Relaxed surfaces of AuCo2Se4 (Fd-3m)

Miller indices refer to the conventional cell with roughly a = 10.2 Å. A slab's termination, or an adsorbate's site, needn't be the most stable one. Unless it was free, the lattice is the bulk crystal's, which may come from another functional.

A (311) slab (8 Au, 16 Co and 32 Se atoms), relaxed in r2SCAN+rVV10 with the first 20 atoms held:
56
Lattice="7.173 0 0 -3.5865 11.8951 0 0 0 27.2709" pbc="T T F"
Co 5.38 0.541 11.698
Se -0.244 2.236 12.307
Se 3.83 2.236 12.307
Se 1.793 8.404 12.411
Se -1.793 8.257 12.722
Au 1.793 5.948 12.845
Co 5.38 3.785 13.227
Co 0 9.732 13.227
Co 3.586 9.732 13.227
Au 1.793 1.622 13.609
Se 1.793 11.207 13.732
Se -1.793 11.061 14.044
Se -0.244 5.333 14.148
Se 3.83 5.333 14.148
Co -1.793 7.029 14.756
Se -0.244 8.724 15.365
Se 3.83 8.724 15.365
Se 5.38 2.997 15.469
Se 1.793 2.85 15.781
Au 5.38 0.541 15.903
Se -0.054 4.626 8.034
Se 3.64 4.626 8.034
Co 1.793 3.649 8.55
Co 1.793 6.008 8.758
Se 0.322 7.768 9.141
Se 3.264 7.769 9.14
Se 1.793 1.727 9.472
Se 5.38 1.739 9.605
Au -1.793 11.194 9.966
Co -0.056 3.25 10.182
Co 3.642 3.25 10.182
Co 1.793 9.109 10.291
Au -1.794 7.174 10.397
Se 1.793 4.703 10.644
Se 5.379 4.618 10.996
Se 0.294 10.704 11.062
Se 3.293 10.704 11.062
Co 0.012 4.295 16.303
Co 3.575 4.294 16.303
Co -1.793 10.328 16.259
Se 5.38 5.748 16.791
Au 1.793 8.105 16.821
Se 0.311 0.038 17.105
Se 3.276 0.037 17.105
Se 1.794 5.628 17.101
Co 1.793 1.713 17.827
Se 0.121 3.295 18.437
Se 3.465 3.295 18.437
Au -1.803 7.438 18.449
Se -1.795 9.807 18.693
Se 1.793 9.705 18.797
Au 5.38 1.709 18.947
Co 0.009 11.164 19.214
Co 3.575 11.165 19.214
Se 1.793 0.623 20.016
Se 1.792 11.86 20.663

A (310) slab (14 Au, 28 Co and 56 Se atoms), relaxed in r2SCAN+rVV10 with the first 40 atoms held:
98
Lattice="10.1441 0 0 0 16.0393 0 0 0 27.0514" pbc="T T F"
Se 2.708 2.99 11.229
Se 2.364 11.01 11.229
Se 5.244 5.505 11.704
Se 9.972 13.524 11.704
Au 8.876 1.604 11.922
Co 7.608 5.614 11.922
Au 6.34 9.624 11.922
Co 7.608 13.633 11.922
Se 9.972 5.723 12.14
Se 5.244 13.742 12.14
Se 2.708 0.218 12.615
Se 2.364 8.238 12.615
Co 5.072 0 12.724
Co 0 8.02 12.724
Se 7.78 7.802 12.833
Se 7.436 15.821 12.833
Se 4.9 2.297 13.308
Se 0.172 10.317 13.308
Co 2.536 2.406 13.526
Au 3.804 6.416 13.526
Co 2.536 10.426 13.526
Au 1.268 14.435 13.526
Se 0.172 2.515 13.744
Se 4.9 10.534 13.744
Se 7.78 5.03 14.219
Se 7.436 13.049 14.219
Co 0 4.812 14.328
Co 5.072 12.831 14.328
Se 2.364 4.594 14.437
Se 2.708 12.614 14.437
Se 9.972 7.109 14.912
Se 5.244 15.128 14.912
Au 6.34 3.208 15.13
Co 7.608 7.218 15.13
Au 8.876 11.228 15.13
Co 7.608 15.237 15.13
Se 5.244 7.327 15.348
Se 9.972 15.346 15.348
Se 2.364 1.822 15.823
Se 2.708 9.841 15.823
Se 3.812 9.747 6.715
Se 7.824 10.243 7.052
Se 5.703 7.181 7.28
Co 5.799 9.5 7.957
Co 3.876 8.03 8.105
Au 2.117 10.776 8.1
Se 5.611 11.804 8.443
Co 7.857 11.753 8.826
Se 0.127 12.029 8.899
Se 5.596 4.097 9.049
Au 8.092 8.835 9.083
Se 2.644 6.626 9.245
Au 6.273 15.627 9.252
Se 7.978 13.996 9.442
Co 5.24 6.375 9.505
Se 2.398 14.679 9.462
Co 0.146 14.322 9.628
Se 7.595 6.469 9.711
Se 0.206 0.596 10.022
Se 4.868 8.716 10.037
Au 3.965 12.788 10.062
Co 2.499 8.821 10.329
Co 2.49 0.738 10.449
Se 4.821 0.971 10.498
Au 1.415 4.912 10.507
Se 0.127 8.924 10.519
Se 7.397 3.495 10.889
Se 7.832 11.453 11.085
Co 5.054 3.237 11.166
Co 0.03 11.239 11.166
Co 0.002 1.587 15.929
Co 5.045 9.63 15.871
Se 7.826 1.342 15.983
Se 7.38 9.365 16.138
Se 0.115 3.888 16.576
Au 1.288 8.03 16.577
Se 4.913 11.952 16.564
Co 2.541 12.077 16.582
Co 2.559 4.014 16.769
Au 3.749 15.913 16.848
Se 4.894 4.197 16.895
Se 0.229 12.101 17.03
Se 7.617 6.492 17.363
Se 7.762 14.446 17.393
Co 10.11 14.422 17.36
Co 5.259 6.508 17.534
Se 2.729 6.388 17.694
Se 2.282 14.099 17.704
Au 8.034 4.147 17.974
Se 5.596 8.779 18.003
Co 7.703 0.607 18.092
Se 10.062 0.6 18.152
Se 5.449 0.822 18.505
Co 3.788 4.876 18.785
Co 5.386 3.118 18.911
Se 2.96 2.906 19.021
Se 7.543 2.383 19.613
Se 5.62 5.369 19.825

A (110) slab (6 Au, 12 Co and 24 Se atoms), relaxed in r2SCAN+rVV10 with the first 14 atoms held:
42
Lattice="7.173 0 0 0 10.1441 0 0 0 23.4299" pbc="T T F"
Co 0 0 10.696
Co 3.586 0 10.696
Se 3.83 2.364 10.696
Se 6.929 2.364 10.696
Au 1.793 3.804 10.696
Au 5.38 6.34 10.696
Se 0.244 7.78 10.696
Se 3.343 7.78 10.696
Se 5.38 0.172 12.246
Se 1.793 9.972 12.246
Co 5.38 2.536 12.49
Co 1.793 7.608 12.49
Se 5.38 4.9 12.733
Se 1.793 5.244 12.733
Se 3.942 2.858 6.902
Se 3.231 7.286 6.902
Se 6.95 2.831 7.03
Se 0.223 7.313 7.03
Co 3.586 5.072 7.345
Co 0 5.072 7.391
Au 1.911 1.696 7.568
Au 5.262 8.448 7.568
Se 5.362 4.899 8.688
Se 1.811 5.245 8.688
Co 5.4 2.564 8.873
Co 1.773 7.58 8.873
Se 5.4 0.192 9.126
Se 1.773 9.952 9.126
Se 0.027 2.713 14.029
Se 7.146 7.431 14.029
Se 3.905 2.703 14.302
Co 0 5.072 14.295
Co 3.586 5.072 14.293
Se 3.268 7.441 14.302
Au 2.256 0.882 14.649
Au 4.917 9.262 14.649
Co 5.738 2.673 15.665
Co 1.435 7.471 15.665
Se 5.365 4.925 15.928
Se 1.808 5.22 15.928
Se 5.97 0.538 16.375
Se 1.203 9.606 16.375

A (100) slab (12 Au, 24 Co and 48 Se atoms), relaxed in r2SCAN+rVV10 with the first 30 atoms held:
84
Lattice="7.173 0 0 0 14.346 0 0 0 29.4362" pbc="T T F"
Au 3.586 1.793 12.182
Au 3.586 8.966 12.182
Se 0 3.83 13.278
Se 0 6.929 13.278
Se 0 11.003 13.278
Se 0 14.102 13.278
Co 1.793 5.38 13.45
Co 5.38 5.38 13.45
Co 1.793 12.553 13.45
Co 5.38 12.553 13.45
Se 3.586 3.83 13.622
Se 3.586 6.929 13.622
Se 3.586 11.003 13.622
Se 3.586 14.102 13.622
Au 0 1.793 14.718
Au 0 8.966 14.718
Se 2.037 5.38 15.814
Se 5.136 5.38 15.814
Se 2.037 12.553 15.814
Se 5.136 12.553 15.814
Co 3.586 0 15.986
Co 3.586 3.586 15.986
Co 3.586 7.173 15.986
Co 3.586 10.759 15.986
Se 2.037 1.793 16.158
Se 5.136 1.793 16.158
Se 2.037 8.966 16.158
Se 5.136 8.966 16.158
Au 0 5.38 17.254
Au 0 12.553 17.254
Au 0 12.551 7.741
Se 3.586 0.428 8.237
Se 3.586 3.324 8.184
Se 3.586 7.433 8.185
Se 3.586 10.329 8.237
Se 0 0.457 8.458
Se 0 3.49 8.52
Se 0 7.268 8.52
Se 0 10.299 8.454
Co 1.805 1.918 8.585
Co 5.368 1.918 8.585
Co 1.805 8.839 8.586
Co 5.368 8.839 8.586
Au 3.586 12.552 9.428
Au 3.586 5.379 9.591
Se 1.526 1.832 10.81
Se 5.647 1.832 10.81
Se 1.526 8.927 10.81
Se 5.647 8.927 10.81
Co 0 0.039 10.909
Co 0 3.603 10.932
Co 0 7.157 10.933
Co 0 10.719 10.91
Se 1.552 12.552 11.033
Se 5.621 12.552 11.033
Se 1.564 5.38 11.093
Se 5.609 5.38 11.093
Se 3.586 0.23 18.37
Se 3.586 3.355 18.37
Se 3.586 7.41 18.38
Se 3.586 10.524 18.379
Co 1.797 1.793 18.514
Co 5.376 1.793 18.514
Co 1.785 8.966 18.517
Co 5.388 8.966 18.517
Se 0 0.284 18.622
Se 0 3.301 18.622
Se 0 7.427 18.623
Se 0 10.507 18.621
Au 3.586 5.378 19.93
Au 3.586 12.554 19.935
Co 0 0.071 20.836
Co 0 3.517 20.836
Se 1.6 1.794 20.927
Se 5.573 1.794 20.927
Co 0 7.099 20.859
Se 1.436 8.969 20.945
Se 5.737 8.969 20.945
Co 0 10.836 20.855
Se 1.445 5.335 21.22
Se 5.728 5.335 21.22
Se 1.445 12.6 21.225
Se 5.728 12.6 21.225
Au 3.586 8.988 21.907

A (531) slab (12 Au, 24 Co and 48 Se atoms), relaxed in r2SCAN+rVV10 with the first 34 atoms held:
84
Lattice="12.424 0 0 -2.0707 12.2502 0 0 0 24.3333" pbc="T T F"
Se 0.895 2.537 10.306
Se -0.281 8.353 10.365
Se 6.212 8.258 10.539
Co 6.212 0 10.706
Co -1.035 6.125 10.706
Co 5.177 6.125 10.706
Se 4.141 3.993 10.873
Se 10.635 3.898 11.047
Se 9.459 9.714 11.106
Se 3.247 10.142 11.338
Au 8.283 11.9 11.349
Co 8.283 7.7 11.563
Au 8.283 3.5 11.778
Se 0.895 5.259 11.788
Se 7.107 5.687 12.021
Se 5.931 11.503 12.079
Se 0 11.408 12.254
Co 0 3.15 12.421
Co -1.035 9.275 12.421
Co 5.177 9.275 12.421
Se 10.353 7.143 12.587
Se 5.317 0.614 12.82
Se 4.423 7.048 12.762
Se 11.529 1.041 13.053
Au 4.141 2.8 13.064
Co 2.071 10.85 13.278
Au 2.071 6.65 13.492
Se 7.107 8.409 13.503
Se 0.895 8.837 13.736
Se 1.789 2.402 13.794
Se 8.283 2.307 13.969
Co 1.035 0.175 14.135
Co 7.247 0.175 14.135
Co 6.212 6.3 14.135
Se 6.273 1.982 7.042
Se 2.163 10.298 7.167
Se 9.682 3.103 7.355
Se 8.817 9.648 7.478
Co 3.23 12.173 7.554
Se 3.026 3.453 7.845
Au 8.708 5.146 8.129
Co 8.244 1.386 8.212
Se -0.987 10.87 8.157
Au 6.656 9.684 8.549
Se 5.096 11.615 8.643
Se -0.038 5.099 8.747
Se 6.216 5.164 8.682
Co 4.078 5.087 8.766
Co 5.186 2.901 8.992
Se 10.353 0.897 9.111
Co 11.372 3.007 9.083
Co 10.374 8.986 9.078
Co 9.422 11.177 9.051
Au 1.978 9.122 9.298
Se 4.361 0.74 9.416
Se 3.038 6.752 9.647
Se 9.46 6.936 9.607
Au 1.748 0.179 9.919
Co 1.99 4.528 9.85
Se 7.102 2.1 10.058
Se 4.112 10.205 14.357
Se -1.724 10.21 14.53
Se 11.486 3.763 14.553
Au 9.982 5.833 14.642
Se 5.418 4.179 14.688
Au 8.268 10.033 14.909
Co 10.355 1.758 14.959
Se 0.958 11.669 15.205
Se 7.029 12.041 15.605
Co 1.076 3.309 15.722
Co 3.545 5.045 15.723
Se 1.373 5.617 15.744
Co 7.299 3.194 15.776
Se 7.861 5.488 15.789
Co 0.135 9.571 15.752
Se 0.011 1.219 16.095
Au 3.117 8.477 16.118
Se 6.37 1.079 16.202
Se 4.958 6.786 16.178
Au 3.9 1.474 16.319
Se 9.114 2.324 16.868
Se -0.688 7.784 16.879
Se 2.899 3.489 17.253
Se 1.24 8.883 17.704

A (311) slab (16 Au, 32 Co and 64 Se atoms), relaxed in r2SCAN+rVV10:
112
Lattice="12.424 0 0 4.1413 13.7352 0 0 0 26.4543" pbc="T T F"
Se 7.351 1.018 7.625
Se 1.57 1.418 7.641
Se 3.624 8.264 7.633
Se 10.744 12.273 7.613
Se 8.638 5.151 7.675
Se 9.516 8.11 7.695
Se 2.266 4.935 8.068
Se 4.322 11.814 8.078
Au 13.909 8.951 8.533
Au 11.835 2.018 8.559
Co 10.431 6.224 8.74
Co 3.115 2.827 8.788
Au 7.392 3.274 8.77
Co 4.119 6.196 8.76
Co 5.178 9.733 8.754
Au 9.538 10.381 8.76
Co 6.202 13.104 8.782
Co 12.493 13.093 8.822
Se 3.98 0.674 9.02
Co 8.143 6.898 8.981
Se 5.99 7.562 9.146
Se 4.977 4.104 9.439
Se 7.054 11.006 9.414
Se 11.459 4.281 9.511
Se 12.366 7.265 9.503
Se 10.27 0.411 9.583
Se 13.517 11.154 9.573
Co 13.518 5.287 10.175
Co 15.597 12.159 10.205
Se 2.244 3.333 10.797
Se 3.122 6.273 10.795
Se 4.321 10.213 10.795
Se 5.216 13.154 10.799
Se 9.569 6.479 10.878
Se 11.682 13.332 10.931
Au 5.132 0.335 11.193
Se 8.394 3.043 11.162
Se 10.507 9.987 11.15
Au 7.153 7.2 11.383
Co 10.333 4.338 11.643
Co 11.403 7.836 11.633
Co 9.326 0.925 11.725
Co 4.155 4.359 11.722
Co 6.248 11.237 11.707
Co 12.451 11.237 11.715
Au 1.006 1.571 12.073
Au 3.144 8.421 12.1
Se 12.273 5.66 12.16
Se 14.394 12.521 12.206
Se 11.091 2.278 12.527
Se 13.192 9.129 12.508
Se 5.172 2.409 12.628
Se 8.172 12.301 12.617
Se 6.06 5.394 12.692
Se 7.261 9.32 12.679
Co 7.231 3.407 13.233
Co 9.335 10.328 13.221
Se 8.393 1.435 13.837
Se 9.304 4.416 13.775
Se 10.505 8.342 13.762
Se 11.394 11.326 13.826
Se 3.373 4.606 13.946
Se 5.474 11.458 13.927
Se 2.171 1.214 14.249
Se 4.293 8.075 14.294
Au 13.421 5.315 14.354
Au 15.559 12.164 14.382
Co 4.114 2.498 14.739
Co 10.317 2.499 14.747
Co 12.41 9.376 14.732
Co 7.239 12.81 14.729
Co 5.162 5.9 14.821
Co 6.232 9.398 14.812
Au 9.412 6.536 15.071
Se 6.058 3.749 15.304
Se 8.171 10.693 15.292
Au 11.434 13.4 15.262
Se 4.884 0.403 15.523
Se 6.996 7.256 15.576
Se 11.349 0.581 15.655
Se 12.244 3.522 15.659
Se 13.444 7.462 15.659
Se 14.321 10.402 15.657
Co 0.968 1.576 16.25
Co 3.048 8.448 16.279
Se 3.048 2.581 16.881
Se 5.106 9.454 16.943
Se 6.295 13.325 16.871
Se 9.512 2.729 17.041
Se 4.199 6.471 16.951
Se 11.588 9.631 17.015
Se 10.575 6.173 17.308
Se 12.586 13.061 17.434
Co 8.422 6.837 17.473
Co 4.072 0.642 17.633
Co 10.364 0.631 17.673
Au 7.027 3.354 17.694
Co 11.387 4.003 17.701
Co 6.134 7.512 17.714
Co 12.447 7.539 17.694
Au 9.174 10.462 17.684
Co 13.451 10.908 17.666
Au 2.657 4.784 17.921
Au 4.73 11.718 17.895
Se 12.244 1.921 18.376
Se 14.299 8.801 18.387
Se 5.821 1.462 18.842
Se 12.942 5.472 18.821
Se 7.049 5.625 18.759
Se 7.928 8.584 18.779
Se 14.995 12.317 18.813
Se 9.214 12.717 18.829

A (511) slab (12 Au, 24 Co and 48 Se atoms), relaxed in r2SCAN+rVV10 with the first 30 atoms held:
84
Lattice="7.173 0 0 -3.5865 18.636 0 0 0 25.5448" pbc="T T F"
Se 5.38 4.895 10.626
Co 1.793 16.22 11.014
Se 1.793 8.909 11.403
Se 5.38 8.815 11.735
Au -1.793 14.15 11.747
Se 0.244 17.899 11.668
Se 3.343 17.899 11.668
Co 5.38 1.035 11.991
Co 0 10.353 11.991
Co 3.586 10.353 11.991
Au 1.793 6.557 12.235
Se 1.793 11.891 12.247
Se -0.244 2.808 12.313
Se 3.83 2.808 12.313
Se -1.793 11.798 12.578
Co 5.38 4.486 12.967
Se 1.793 15.811 13.355
Se -0.244 6.165 13.621
Se 3.83 6.165 13.621
Au 1.793 2.416 13.699
Se -1.793 15.718 13.687
Co 5.38 7.938 13.943
Co 0 17.256 13.943
Co 3.586 17.256 13.943
Se 5.38 0.158 14.199
Au 1.793 13.459 14.187
Se -0.244 9.71 14.265
Se 3.83 9.71 14.265
Se 1.793 0.064 14.53
Co -1.793 11.389 14.919
Se -1.793 13.751 7.247
Se -0.048 4.421 7.713
Se 3.634 4.421 7.713
Se 1.793 13.482 7.737
Se -1.793 16.541 8.096
Co 1.793 5.912 8.19
Co -0.006 14.998 8.171
Co 3.593 14.998 8.171
Au 5.38 0.149 8.273
Se 0.325 7.72 8.298
Se 3.262 7.72 8.298
Co 1.793 3.525 8.379
Se 1.793 16.431 8.531
Au -1.793 11.715 8.552
Co 1.793 9.256 9.187
Au 5.38 7.343 9.624
Se 1.793 1.833 9.696
Se 0.249 10.959 9.696
Se 3.338 10.959 9.696
Se 5.38 1.981 9.768
Co -0.021 3.471 10.049
Co 3.608 3.471 10.049
Co 1.793 12.751 10.053
Au -1.793 17.908 10.141
Se 1.793 4.97 10.27
Se 0.255 14.5 10.363
Se 3.331 14.5 10.363
Se 5.38 4.053 15.381
Se 1.793 4.01 15.537
Se -0.266 13.127 15.543
Se 3.852 13.127 15.543
Au 1.793 9.466 15.79
Co 0.07 5.531 15.894
Co 3.516 5.531 15.894
Co -1.793 14.867 15.884
Au 5.38 1.642 16.248
Se 5.38 6.961 16.188
Se 1.793 7.051 16.233
Se -0.251 16.661 16.246
Se 3.837 16.661 16.246
Co -1.793 18.378 16.751
Se -1.793 11.205 17.384
Au 1.793 15.874 17.379
Se 0.317 1.343 17.528
Se 3.269 1.343 17.528
Co 1.793 3.085 17.593
Au 5.38 8.848 17.602
Se 1.793 11.132 17.621
Co 0.003 12.633 17.728
Co 3.583 12.633 17.728
Se 0.559 4.966 18.204
Se 3.027 4.966 18.204
Se -1.793 14.143 18.209
Se 1.793 13.852 18.707

A (311) slab (8 Au, 16 Co and 32 Se atoms), relaxed in r2SCAN+rVV10 with the first 22 atoms held:
56
Lattice="7.173 0 0 -3.5865 11.8951 0 0 0 26.4543" pbc="T T F"
Co 1.793 2.703 11.089
Co 0 8.651 11.089
Co 3.586 8.651 11.089
Au 5.38 0.541 11.471
Se -1.793 10.126 11.594
Se 1.793 9.979 11.906
Se 0.244 4.252 12.009
Se 3.343 4.252 12.009
Co 1.793 5.948 12.618
Se 0.244 7.643 13.227
Se 3.343 7.643 13.227
Se 1.793 1.916 13.331
Se 5.38 1.769 13.643
Au -1.793 11.354 13.765
Co 0 3.244 14.148
Co 3.586 3.244 14.148
Co 1.793 9.192 14.148
Au -1.793 7.029 14.53
Se 1.793 4.719 14.653
Se 5.38 4.572 14.964
Se 0.244 10.74 15.068
Se 3.343 10.74 15.068
Se 4.095 6.918 6.942
Se 5.403 1.088 7.062
Se 1.801 0.738 7.483
Au 1.774 10.721 7.926
Co 0.014 2.168 8.169
Co 3.583 2.157 8.173
Co -1.888 8.196 8.267
Se 5.389 3.663 8.356
Au 2.471 5.939 8.426
Se 1.814 3.564 8.833
Se -0.226 9.671 8.924
Se 3.806 9.728 8.983
Co -1.786 11.396 9.588
Se 0.254 1.17 10.172
Se 3.342 1.168 10.18
Se -1.795 7.292 10.331
Au 5.375 4.744 10.596
Se 1.797 7.153 10.558
Co 5.376 0.526 15.689
Se -0.233 2.21 16.309
Se 3.871 2.294 16.367
Se 1.78 8.338 16.386
Se -1.908 8.296 16.627
Au 2.084 5.826 16.935
Co 5.492 3.917 17.124
Co 3.496 9.761 17.094
Co -0.033 9.626 17.203
Au 1.838 1.194 17.277
Se 1.745 11.165 17.779
Co -1.252 6.74 18.136
Se 0.082 4.941 18.244
Se -1.927 10.85 18.221
Se 4.122 5.346 18.338
Se -0.333 8.409 19.208
